Relaxed crystal structures

SnGe9 (I-4), relaxed in r2SCAN:
{"group": "I-4", "cell": {"a": 9.096, "c": 5.759}, "sites": [["Sn", "2a", 0, 0, 0], ["Ge", "2c", 0, 0.5, 0.25], ["Ge", "8g", 0.3999, 0.1963, 0.001], ["Ge", "8g", 0.2087, 0.1051, 0.2661]]}

SnGe4 (I41/a), relaxed in r2SCAN:
{"group": "I4_1/a", "origin": 1, "cell": {"a": 9.258, "c": 5.87}, "sites": [["Sn", "4a", 0, 0, 0], ["Ge", "16f", 0.2047, 0.1049, 0.2671]]}

SnGe7 (P63mc), relaxed in r2SCAN:
{"group": "P6_3mc", "cell": {"a": 8.165, "c": 6.737}, "sites": [["Sn", "2b", "1/3", "2/3", 0], ["Ge", "2b", "1/3", "2/3", 0.3919], ["Ge", "6c", 0.8357, 0.1643, -0.0011], ["Ge", "6c", 0.8399, 0.1601, 0.3668]]}

SnGe7Si2 (P21), relaxed in r2SCAN:
{"group": "P2_1", "cell": {"a": 6.958, "b": 6.64, "c": 10.631, "beta": 109.07}, "sites": [["Sn", "2a", 0.7372, 0, 0.8038], ["Si", "2a", 0.9272, -0.0016, 0.2031], ["Ge", "2a", 0.132, -0.0022, 0.5978], ["Si", "2a", 0.3356, -0.0013, -0.0012], ["Ge", "2a", 0.5309, -0.0011, 0.3941], ["Ge", "2a", 0.7459, 0.3971, 0.8075], ["Ge", "2a", 0.9095, 0.3622, 0.1976], ["Ge", "2a", 0.134, 0.3716, 0.6015], ["Ge", "2a", 0.337, 0.363, 0.9841], ["Ge", "2a", 0.5435, 0.3693, 0.4114]]}

SnGe9 (P21), relaxed in r2SCAN:
{"group": "P2_1", "cell": {"a": 7.04, "b": 6.716, "c": 10.756, "beta": 109.11}, "sites": [["Sn", "2a", 0.7345, 0, 0.7998], ["Ge", "2a", 0.9299, -0.001, 0.2058], ["Ge", "2a", 0.1326, -0.003, 0.5965], ["Ge", "2a", 0.3352, -0.0001, -0.0011], ["Ge", "2a", 0.5331, -0.0009, 0.3973], ["Ge", "2a", 0.7384, 0.3934, 0.8023], ["Ge", "2a", 0.9147, 0.3674, 0.2017], ["Ge", "2a", 0.1357, 0.3685, 0.5977], ["Ge", "2a", 0.3336, 0.368, 0.9881], ["Ge", "2a", 0.5456, 0.3675, 0.4121]]}

Sn13Ge4 (Fd-3m), relaxed in r2SCAN:
{"group": "Fd-3m", "origin": 2, "cell": {"a": 17.149}, "sites": [["Sn", "8a", 0.125, 0.125, 0.125], ["Ge", "32e", 0.2154, 0.2154, 0.2154], ["Sn", "96g", 0.1834, 0.1834, 0.3641]]}

SnGe9 (P-1), relaxed in r2SCAN:
{"group": "P-1", "cell": {"a": 7.059, "b": 7.064, "c": 10.788, "alpha": 70.94, "beta": 109.03, "gamma": 99.58}, "sites": [["Sn", "2i", 0.8147, 0.1856, 0.063], ["Ge", "2i", 0.1186, 0.6807, 0.1778], ["Ge", "2i", 0.4159, 0.1892, 0.2647], ["Ge", "2i", 0.71, 0.6831, 0.3646], ["Ge", "2i", 0.0144, 0.186, 0.4672], ["Ge", "2i", 0.3106, 0.6895, 0.5619], ["Ge", "2i", 0.6075, 0.1835, 0.6581], ["Ge", "2i", 0.8985, 0.6869, 0.7493], ["Ge", "2i", 0.2094, 0.2076, 0.8546], ["Ge", "2i", 0.5266, 0.683, 0.9639]]}
